Relaxed structures: P6/mmm ScB2(0001) on Pm-3m SrTiO3(100)

9 cells of ScB2(0001) on 5 of SrTiO3(100), with [1-100] along [011]; the film is strained by +1.4% and −2.5% in the plane and +0.3% along its normal. The learned potential PET-MAD placed the film on the substrate, for up to three pairs of terminations. DFT then relaxed up to 6 Å on each side of the interface, with the rest of the substrate held and the rest of the film rigid, and the same atoms of each slab alone.

The interface (72 B, 75 O, 36 Sc, 25 Sr and 25 Ti atoms), relaxed in r2SCAN+rVV10:
233
Lattice="3.902 3.902 0 -11.7059 7.804 0 0 0 46.08" pbc="T T F"
O -1.954 1.948 6.989
O 1.948 1.948 6.989
O -5.856 5.85 6.989
O -1.954 5.85 6.989
O -5.856 9.752 6.989
Sr -3.898 3.904 7.198
Sr 0.004 3.904 7.198
Sr -11.702 7.806 7.198
Sr -7.8 7.806 7.198
Sr -3.898 7.806 7.198
O -0.001 1.949 8.935
Ti -1.95 1.952 8.89
Ti 1.952 1.952 8.89
O -1.952 3.9 8.934
O 1.95 3.9 8.934
O -7.805 5.851 8.935
Ti -5.852 5.854 8.89
O -3.903 5.851 8.935
Ti -1.95 5.854 8.89
O -0.001 5.851 8.935
O -9.756 7.802 8.934
O -5.854 7.802 8.934
O -1.952 7.802 8.934
O -7.805 9.753 8.935
Ti -5.852 9.756 8.89
Sr 0.002 0.001 10.943
O -1.952 1.949 10.901
O 1.95 1.949 10.901
Sr -3.9 3.903 10.943
Sr 0.002 3.903 10.943
O -5.854 5.851 10.901
O -1.952 5.851 10.901
Sr -7.802 7.805 10.943
Sr -3.9 7.805 10.943
O -5.854 9.753 10.901
Ti -1.951 1.951 12.836
O 0 1.951 12.836
Ti 1.951 1.951 12.836
O -5.853 3.902 12.836
O -1.951 3.902 12.836
O 1.951 3.902 12.836
O -7.804 5.853 12.836
Ti -5.853 5.853 12.836
O -3.902 5.853 12.836
Ti -1.951 5.853 12.836
O 0 5.853 12.836
O -9.755 7.804 12.836
O -5.853 7.804 12.836
O -7.804 9.755 12.836
Ti -5.853 9.755 12.836
Sr 0 0 14.787
O -1.951 1.951 14.787
O 1.951 1.951 14.787
Sr -3.902 3.902 14.787
Sr 0 3.902 14.787
O -5.853 5.853 14.787
O -1.951 5.853 14.787
Sr -7.804 7.804 14.787
Sr -3.902 7.804 14.787
O -5.853 9.755 14.787
Ti -1.951 1.951 16.738
O 0 1.951 16.738
Ti 1.951 1.951 16.738
O -5.853 3.902 16.738
O -1.951 3.902 16.738
O 1.951 3.902 16.738
O -7.804 5.853 16.738
Ti -5.853 5.853 16.738
O -3.902 5.853 16.738
Ti -1.951 5.853 16.738
O 0 5.853 16.738
O -9.755 7.804 16.738
O -5.853 7.804 16.738
O -7.804 9.755 16.738
Ti -5.853 9.755 16.738
Sr 0 0 18.689
O -1.951 1.951 18.689
O 1.951 1.951 18.689
Sr -3.902 3.902 18.689
Sr 0 3.902 18.689
O -5.853 5.853 18.689
O -1.951 5.853 18.689
Sr -7.804 7.804 18.689
Sr -3.902 7.804 18.689
O -5.853 9.755 18.689
Ti -1.942 1.962 20.598
Ti 1.962 1.961 20.598
O -1.935 3.913 20.63
Ti -5.818 5.888 20.601
O -3.886 5.874 20.642
Ti -1.937 5.85 20.586
O -5.832 7.819 20.642
O -7.794 9.771 20.63
Ti -5.856 9.769 20.585
O 0.013 1.942 20.714
O -5.836 3.915 20.742
O 1.942 3.915 20.715
O -7.791 5.87 20.741
O -0.009 5.879 20.683
O -9.73 7.795 20.683
Sr -3.886 3.951 22.421
Sr -7.756 7.819 22.421
Sr -3.827 7.88 22.422
Sr -0.013 3.937 22.486
Sr -11.672 7.791 22.486
O -2.011 2.08 22.64
O -9.626 9.693 22.639
O -2.046 5.738 22.715
O -5.718 5.989 22.687
O -5.967 9.661 22.716
Ti -1.942 1.828 24.493
Ti 1.825 1.963 24.491
O -0.05 2.254 24.607
O 2.251 3.853 24.603
Ti -5.631 6.076 24.599
Ti -1.819 6.13 24.573
Ti -5.578 9.888 24.573
O -5.599 4.03 24.678
O -0.014 5.504 24.673
O -7.675 6.108 24.68
O -10.107 7.791 24.675
O -3.74 5.961 25.203
O -5.745 7.974 25.2
O -2.195 3.332 25.664
O -8.379 9.514 25.665
Sc -0.383 2.735 26.778
Sc 2.731 3.522 26.777
Sc -5.545 4.071 26.932
Sc 0.459 5.821 26.867
Sc -7.636 6.16 26.93
Sc -9.79 8.266 26.867
Sc -2.575 4.859 26.983
Sc -4.619 7.09 26.969
Sc -6.849 9.132 26.982
B 0.098 0.965 28.535
B -1.632 1.407 28.537
B 1.404 2.273 28.536
B 0.963 4.003 28.535
B -3.806 3.579 28.63
B -0.77 4.445 28.586
B -1.211 6.182 28.647
B -9.429 6.595 28.648
B -8.13 7.902 28.628
B -3.354 8.353 28.642
B -7.264 10.939 28.585
B -2.066 3.13 28.652
B -4.24 5.325 28.657
B -5.95 5.758 28.682
B -2.92 6.625 28.668
B -6.383 7.468 28.656
B -5.083 8.789 28.667
B -8.579 9.642 28.651
Sc -0.319 2.704 30.357
Sc 2.702 3.585 30.357
Sc -5.526 4.007 30.408
Sc -2.487 4.868 30.402
Sc 0.545 5.731 30.381
Sc -7.701 6.183 30.408
Sc -4.658 7.052 30.418
Sc -9.88 8.351 30.382
Sc -6.84 9.222 30.401
B 0.105 0.973 32.155
B -1.628 1.411 32.155
B 1.407 2.278 32.155
B -2.063 3.141 32.155
B -3.796 3.579 32.155
B 0.972 4.008 32.155
B -0.761 4.446 32.155
B -4.231 5.309 32.155
B -5.964 5.747 32.155
B -1.196 6.176 32.155
B -9.433 6.609 32.155
B -2.929 6.614 32.155
B -6.398 7.477 32.155
B -8.132 7.914 32.155
B -3.363 8.344 32.155
B -5.097 8.781 32.155
B -8.566 9.644 32.155
B -7.264 10.949 32.155
Sc -0.328 2.71 33.924
Sc 2.707 3.577 33.924
Sc -5.531 4.011 33.924
Sc -2.496 4.878 33.924
Sc 0.539 5.745 33.924
Sc -7.699 6.178 33.924
Sc -4.664 7.046 33.924
Sc -9.866 8.346 33.924
Sc -6.832 9.213 33.924
B 0.105 0.97 35.681
B -1.626 1.408 35.681
B 1.409 2.275 35.681
B -2.063 3.138 35.681
B -3.794 3.576 35.681
B 0.972 4.005 35.681
B -0.759 4.443 35.681
B -4.231 5.306 35.681
B -5.962 5.743 35.681
B -1.196 6.173 35.681
B -9.433 6.606 35.681
B -2.927 6.611 35.681
B -6.398 7.473 35.681
B -8.129 7.911 35.681
B -3.363 8.34 35.681
B -5.095 8.778 35.681
B -8.566 9.641 35.681
B -7.262 10.946 35.681
Sc -0.33 2.706 37.49
Sc 2.705 3.574 37.49
Sc -5.532 4.007 37.49
Sc -2.498 4.874 37.49
Sc 0.537 5.741 37.49
Sc -7.7 6.175 37.49
Sc -4.665 7.042 37.49
Sc -9.868 8.342 37.49
Sc -6.833 9.21 37.49
B 0.099 0.965 39.125
B -1.625 1.41 39.126
B 1.41 2.277 39.126
B -2.069 3.133 39.125
B -3.793 3.578 39.126
B 0.966 4 39.125
B -0.758 4.445 39.126
B -4.237 5.301 39.125
B -5.961 5.745 39.126
B -1.202 6.168 39.125
B -9.439 6.601 39.125
B -2.926 6.612 39.126
B -6.404 7.468 39.125
B -8.128 7.913 39.126
B -3.369 8.335 39.125
B -5.094 8.78 39.126
B -8.572 9.636 39.125
B -7.261 10.948 39.126

The strained slab of P6/mmm ScB2(0001) alone (72 B and 36 Sc atoms), relaxed in r2SCAN+rVV10:
108
Lattice="3.902 3.902 0 -11.7059 7.804 0 0 0 25.6" pbc="T T F"
Sc -0.269 2.77 6.679
Sc 2.766 3.637 6.679
Sc -5.472 4.071 6.679
Sc -2.437 4.938 6.679
Sc 0.598 5.805 6.679
Sc -7.639 6.238 6.679
Sc -4.604 7.106 6.679
Sc -9.807 8.406 6.679
Sc -6.772 9.273 6.679
B 0.163 1.034 8.404
B -1.568 1.47 8.405
B 1.467 2.338 8.405
B -2.005 3.202 8.404
B -3.735 3.638 8.405
B 1.03 4.069 8.404
B -0.701 4.506 8.405
B -4.173 5.369 8.404
B -5.903 5.806 8.405
B -1.138 6.237 8.404
B -9.376 6.67 8.404
B -2.869 6.673 8.405
B -6.341 7.537 8.404
B -8.071 7.974 8.405
B -3.305 8.405 8.404
B -5.036 8.841 8.405
B -8.508 9.705 8.404
B -7.204 11.009 8.405
Sc -0.269 2.77 10.188
Sc 2.766 3.637 10.188
Sc -5.471 4.07 10.188
Sc -2.437 4.938 10.188
Sc 0.598 5.805 10.188
Sc -7.639 6.238 10.188
Sc -4.604 7.105 10.188
Sc -9.807 8.406 10.188
Sc -6.772 9.273 10.188
B 0.165 1.034 11.943
B -1.568 1.471 11.943
B 1.466 2.338 11.943
B -2.003 3.201 11.943
B -3.736 3.639 11.943
B 1.032 4.068 11.943
B -0.701 4.506 11.943
B -4.171 5.369 11.943
B -5.904 5.807 11.943
B -1.136 6.236 11.943
B -9.373 6.67 11.943
B -2.869 6.674 11.943
B -6.339 7.537 11.943
B -8.072 7.974 11.943
B -3.304 8.404 11.943
B -5.037 8.842 11.943
B -8.506 9.704 11.943
B -7.205 11.009 11.943
Sc -0.269 2.77 13.713
Sc 2.766 3.637 13.713
Sc -5.471 4.071 13.713
Sc -2.436 4.938 13.713
Sc 0.599 5.805 13.713
Sc -7.639 6.239 13.713
Sc -4.604 7.106 13.713
Sc -9.807 8.406 13.713
Sc -6.772 9.274 13.713
B 0.165 1.03 15.47
B -1.566 1.468 15.47
B 1.468 2.335 15.47
B -2.003 3.198 15.47
B -3.734 3.636 15.47
B 1.032 4.065 15.47
B -0.699 4.503 15.47
B -4.171 5.366 15.47
B -5.902 5.804 15.47
B -1.136 6.233 15.47
B -9.374 6.666 15.47
B -2.867 6.671 15.47
B -6.339 7.534 15.47
B -8.07 7.971 15.47
B -3.304 8.401 15.47
B -5.035 8.838 15.47
B -8.507 9.701 15.47
B -7.203 11.006 15.47
Sc -0.27 2.767 17.278
Sc 2.765 3.634 17.278
Sc -5.473 4.067 17.278
Sc -2.438 4.934 17.278
Sc 0.597 5.801 17.278
Sc -7.641 6.235 17.278
Sc -4.606 7.102 17.278
Sc -9.808 8.403 17.278
Sc -6.773 9.27 17.278
B 0.159 1.025 18.913
B -1.565 1.47 18.915
B 1.469 2.337 18.915
B -2.009 3.193 18.913
B -3.733 3.638 18.915
B 1.026 4.06 18.913
B -0.698 4.505 18.915
B -4.177 5.361 18.913
B -5.901 5.806 18.915
B -1.142 6.228 18.913
B -9.38 6.661 18.913
B -2.866 6.673 18.915
B -6.345 7.529 18.913
B -8.069 7.973 18.915
B -3.31 8.396 18.913
B -5.034 8.841 18.915
B -8.512 9.696 18.913
B -7.202 11.008 18.915

The interface (72 B, 75 O, 36 Sc, 25 Sr and 25 Ti atoms), relaxed in r2SCAN+rVV10:
233
Lattice="3.902 3.902 0 -11.7059 7.804 0 0 0 46.08" pbc="T T F"
O -1.954 1.948 7.114
O 1.948 1.948 7.114
O -5.856 5.85 7.114
O -1.954 5.85 7.114
O -5.856 9.752 7.114
Sr -3.898 3.904 7.322
Sr 0.004 3.904 7.322
Sr -11.702 7.806 7.322
Sr -7.8 7.806 7.322
Sr -3.898 7.806 7.322
Ti -1.95 1.952 9.014
Ti 1.952 1.952 9.014
Ti -5.852 5.854 9.014
Ti -1.95 5.854 9.014
Ti -5.852 9.756 9.014
O -0.001 1.949 9.06
O -1.952 3.9 9.059
O 1.95 3.9 9.059
O -7.805 5.851 9.06
O -3.903 5.851 9.06
O -0.001 5.851 9.06
O -9.756 7.802 9.059
O -5.854 7.802 9.059
O -1.952 7.802 9.059
O -7.805 9.753 9.06
O -1.952 1.949 11.025
O 1.95 1.949 11.025
O -5.854 5.851 11.025
O -1.952 5.851 11.025
O -5.854 9.753 11.025
Sr 0.002 0.001 11.068
Sr -3.9 3.903 11.068
Sr 0.002 3.903 11.068
Sr -7.802 7.805 11.068
Sr -3.9 7.805 11.068
Ti -1.951 1.951 12.96
O 0 1.951 12.96
Ti 1.951 1.951 12.96
O -5.853 3.902 12.96
O -1.951 3.902 12.96
O 1.951 3.902 12.96
O -7.804 5.853 12.96
Ti -5.853 5.853 12.96
O -3.902 5.853 12.96
Ti -1.951 5.853 12.96
O 0 5.853 12.96
O -9.755 7.804 12.96
O -5.853 7.804 12.96
O -7.804 9.755 12.96
Ti -5.853 9.755 12.96
Sr 0 0 14.911
O -1.951 1.951 14.911
O 1.951 1.951 14.911
Sr -3.902 3.902 14.911
Sr 0 3.902 14.911
O -5.853 5.853 14.911
O -1.951 5.853 14.911
Sr -7.804 7.804 14.911
Sr -3.902 7.804 14.911
O -5.853 9.755 14.911
Ti -1.951 1.951 16.862
O 0 1.951 16.862
Ti 1.951 1.951 16.862
O -5.853 3.902 16.862
O -1.951 3.902 16.862
O 1.951 3.902 16.862
O -7.804 5.853 16.862
Ti -5.853 5.853 16.862
O -3.902 5.853 16.862
Ti -1.951 5.853 16.862
O 0 5.853 16.862
O -9.755 7.804 16.862
O -5.853 7.804 16.862
O -7.804 9.755 16.862
Ti -5.853 9.755 16.862
Sr 0 0 18.813
O -1.951 1.951 18.813
O 1.951 1.951 18.813
Sr -3.902 3.902 18.813
Sr 0 3.902 18.813
O -5.853 5.853 18.813
O -1.951 5.853 18.813
Sr -7.804 7.804 18.813
Sr -3.902 7.804 18.813
O -5.853 9.755 18.813
O -1.929 3.894 20.674
Ti -1.954 5.848 20.747
O 0.002 5.861 20.671
O -9.756 7.8 20.715
O -5.856 7.821 20.687
O -7.816 9.777 20.674
Ti -1.972 1.978 20.756
O -3.87 5.829 20.777
O -7.818 5.859 20.767
Ti -5.883 5.886 20.79
O -1.97 7.782 20.846
Ti -9.721 9.732 20.768
Ti -5.858 9.763 20.779
O -0.017 1.939 20.871
O 1.941 3.911 20.867
Sr 0.018 3.909 22.565
Sr -3.976 3.965 22.593
O -5.834 6.029 22.636
Sr -4.011 7.855 22.648
Sr -7.748 7.843 22.674
O -9.569 9.556 22.713
O -5.996 9.725 22.718
Sr -7.706 11.624 22.679
O -2.252 2.213 22.804
O -1.74 5.597 22.781
O -0.034 2.03 24.198
O 1.955 3.903 24.205
O -7.82 5.963 24.193
O -2.003 7.797 24.22
O -3.929 5.794 24.302
Ti -1.78 1.8 24.609
Ti 1.898 2.038 24.626
Ti -2.192 6.019 24.613
Ti -5.979 5.783 24.697
O -5.744 7.791 24.842
O -10.034 7.785 24.85
O -7.838 9.671 24.869
Ti -5.653 9.758 24.892
O -2.103 3.786 25.365
O -0.11 5.697 25.351
B -10.155 7.626 26.349
B -7.867 9.87 26.335
B -5.575 7.781 26.38
B -1.176 3.48 26.568
B -2.996 4.004 26.587
B 0.14 4.786 26.561
B -0.399 6.585 26.578
B -4.157 9.18 26.73
B -0.813 1.752 26.828
B 2.168 2.668 26.843
B 1.871 4.428 26.816
B -6.391 4.82 26.822
B -3.35 5.728 26.846
B -5.121 6.036 26.85
B -8.485 6.966 26.796
B 0.958 1.457 26.857
B -2.131 6.931 26.853
B -7.332 8.19 26.866
Sc -6.028 9.588 28.235
Sc 3.579 3.944 28.337
Sc -2.544 2.244 28.448
Sc 0.495 3.121 28.41
Sc -4.671 4.361 28.391
Sc -3.833 7.425 28.397
Sc -9.015 8.705 28.42
Sc -1.62 5.219 28.46
Sc -6.855 6.546 28.478
B 0.947 1.344 30.171
B -0.781 1.78 30.182
B 2.26 2.657 30.178
B -1.22 3.508 30.194
B -2.951 3.956 30.189
B 1.824 4.385 30.177
B -6.428 4.806 30.19
B 0.094 4.821 30.19
B -3.385 5.682 30.189
B -5.113 6.121 30.197
B -0.358 6.551 30.193
B -8.601 6.974 30.192
B -2.084 6.982 30.197
B -10.324 7.411 30.158
B -5.555 7.859 30.183
B -7.283 8.296 30.179
B -4.266 9.149 30.185
B -7.718 10.022 30.171
Sc -2.518 2.216 31.94
Sc 0.516 3.083 31.94
Sc 3.551 3.95 31.94
Sc -4.686 4.383 31.94
Sc -1.651 5.25 31.94
Sc -6.854 6.551 31.94
Sc -3.819 7.418 31.94
Sc -9.022 8.719 31.94
Sc -5.987 9.586 31.94
B 0.95 1.346 33.71
B -0.783 1.784 33.709
B 2.251 2.651 33.709
B -1.218 3.514 33.71
B -2.951 3.951 33.709
B 1.817 4.381 33.71
B -6.421 4.814 33.71
B 0.084 4.819 33.709
B -3.386 5.681 33.71
B -5.119 6.119 33.709
B -0.351 6.548 33.71
B -8.589 6.982 33.71
B -2.084 6.986 33.709
B -10.322 7.42 33.709
B -5.554 7.849 33.71
B -7.287 8.287 33.709
B -4.252 9.154 33.709
B -7.721 10.017 33.71
Sc -2.519 2.218 35.465
Sc 0.516 3.085 35.465
Sc 3.551 3.952 35.465
Sc -4.686 4.385 35.465
Sc -1.652 5.253 35.465
Sc -6.854 6.553 35.465
Sc -3.819 7.42 35.465
Sc -9.022 8.721 35.465
Sc -5.987 9.588 35.465
B 0.946 1.345 37.253
B -0.785 1.783 37.255
B 2.25 2.65 37.255
B -1.221 3.513 37.253
B -2.953 3.951 37.255
B 1.813 4.38 37.253
B -6.424 4.814 37.253
B 0.082 4.818 37.255
B -3.389 5.681 37.253
B -5.121 6.119 37.255
B -0.354 6.548 37.253
B -8.592 6.982 37.253
B -2.086 6.986 37.255
B -10.323 7.419 37.255
B -5.557 7.849 37.253
B -7.288 8.286 37.255
B -4.253 9.153 37.255
B -7.725 10.017 37.253
Sc -2.523 2.219 38.966
Sc 0.512 3.086 38.966
Sc 3.547 3.953 38.966
Sc -4.691 4.387 38.966
Sc -1.656 5.254 38.966
Sc -6.858 6.554 38.966
Sc -3.823 7.421 38.966
Sc -9.026 8.722 38.966
Sc -5.991 9.589 38.966

The strained slab of P6/mmm ScB2(0001) alone (72 B and 36 Sc atoms), relaxed in r2SCAN+rVV10:
108
Lattice="3.902 3.902 0 -11.7059 7.804 0 0 0 25.6" pbc="T T F"
B 0.933 1.35 6.718
B -0.784 1.807 6.718
B 2.252 2.673 6.718
B -1.234 3.518 6.718
B -2.951 3.974 6.718
B 1.8 4.384 6.718
B -6.437 4.818 6.718
B 0.084 4.842 6.718
B -3.403 5.685 6.718
B -5.119 6.143 6.718
B -0.368 6.553 6.718
B -8.605 6.986 6.718
B -2.084 7.009 6.718
B -10.322 7.443 6.718
B -5.57 7.854 6.718
B -7.287 8.31 6.718
B -4.251 9.177 6.718
B -7.737 10.021 6.718
Sc -2.527 2.229 8.307
Sc 0.508 3.096 8.307
Sc 3.543 3.963 8.307
Sc -4.694 4.397 8.307
Sc -1.659 5.264 8.307
Sc -6.862 6.564 8.307
Sc -3.827 7.431 8.307
Sc -9.03 8.732 8.308
Sc -5.995 9.599 8.307
B 0.945 1.365 10.138
B -0.795 1.793 10.138
B 2.24 2.66 10.138
B -1.223 3.532 10.138
B -2.963 3.961 10.138
B 1.812 4.399 10.138
B -6.426 4.833 10.138
B 0.072 4.828 10.138
B -3.391 5.7 10.138
B -5.131 6.128 10.138
B -0.356 6.567 10.138
B -8.594 7.001 10.138
B -2.096 6.995 10.138
B -10.333 7.429 10.138
B -5.559 7.868 10.138
B -7.298 8.296 10.138
B -4.263 9.163 10.138
B -7.726 10.036 10.138
Sc -2.526 2.229 11.889
Sc 0.508 3.096 11.889
Sc 3.543 3.963 11.889
Sc -4.694 4.397 11.889
Sc -1.659 5.264 11.889
Sc -6.862 6.565 11.889
Sc -3.827 7.432 11.889
Sc -9.03 8.732 11.889
Sc -5.995 9.6 11.889
B 0.942 1.36 13.659
B -0.791 1.797 13.658
B 2.243 2.664 13.658
B -1.226 3.527 13.659
B -2.959 3.965 13.658
B 1.809 4.394 13.659
B -6.429 4.828 13.659
B 0.076 4.832 13.658
B -3.394 5.695 13.659
B -5.127 6.133 13.658
B -0.359 6.562 13.659
B -8.597 6.996 13.659
B -2.092 7 13.658
B -10.33 7.434 13.658
B -5.562 7.863 13.659
B -7.295 8.301 13.658
B -4.26 9.168 13.658
B -7.729 10.031 13.659
Sc -2.527 2.231 15.414
Sc 0.508 3.098 15.414
Sc 3.543 3.965 15.414
Sc -4.694 4.399 15.414
Sc -1.66 5.266 15.414
Sc -6.862 6.567 15.414
Sc -3.827 7.434 15.414
Sc -9.03 8.735 15.414
Sc -5.995 9.602 15.414
B 0.938 1.359 17.201
B -0.793 1.796 17.203
B 2.242 2.664 17.203
B -1.229 3.527 17.201
B -2.961 3.964 17.203
B 1.806 4.394 17.201
B -6.432 4.827 17.201
B 0.074 4.831 17.203
B -3.397 5.694 17.201
B -5.129 6.132 17.203
B -0.362 6.562 17.201
B -8.6 6.995 17.201
B -2.094 6.999 17.203
B -10.331 7.433 17.203
B -5.565 7.862 17.201
B -7.296 8.3 17.203
B -4.261 9.167 17.203
B -7.733 10.03 17.201
Sc -2.531 2.232 18.915
Sc 0.504 3.099 18.915
Sc 3.539 3.967 18.915
Sc -4.699 4.4 18.915
Sc -1.664 5.267 18.915
Sc -6.866 6.568 18.915
Sc -3.831 7.435 18.915
Sc -9.034 8.736 18.915
Sc -5.999 9.603 18.915
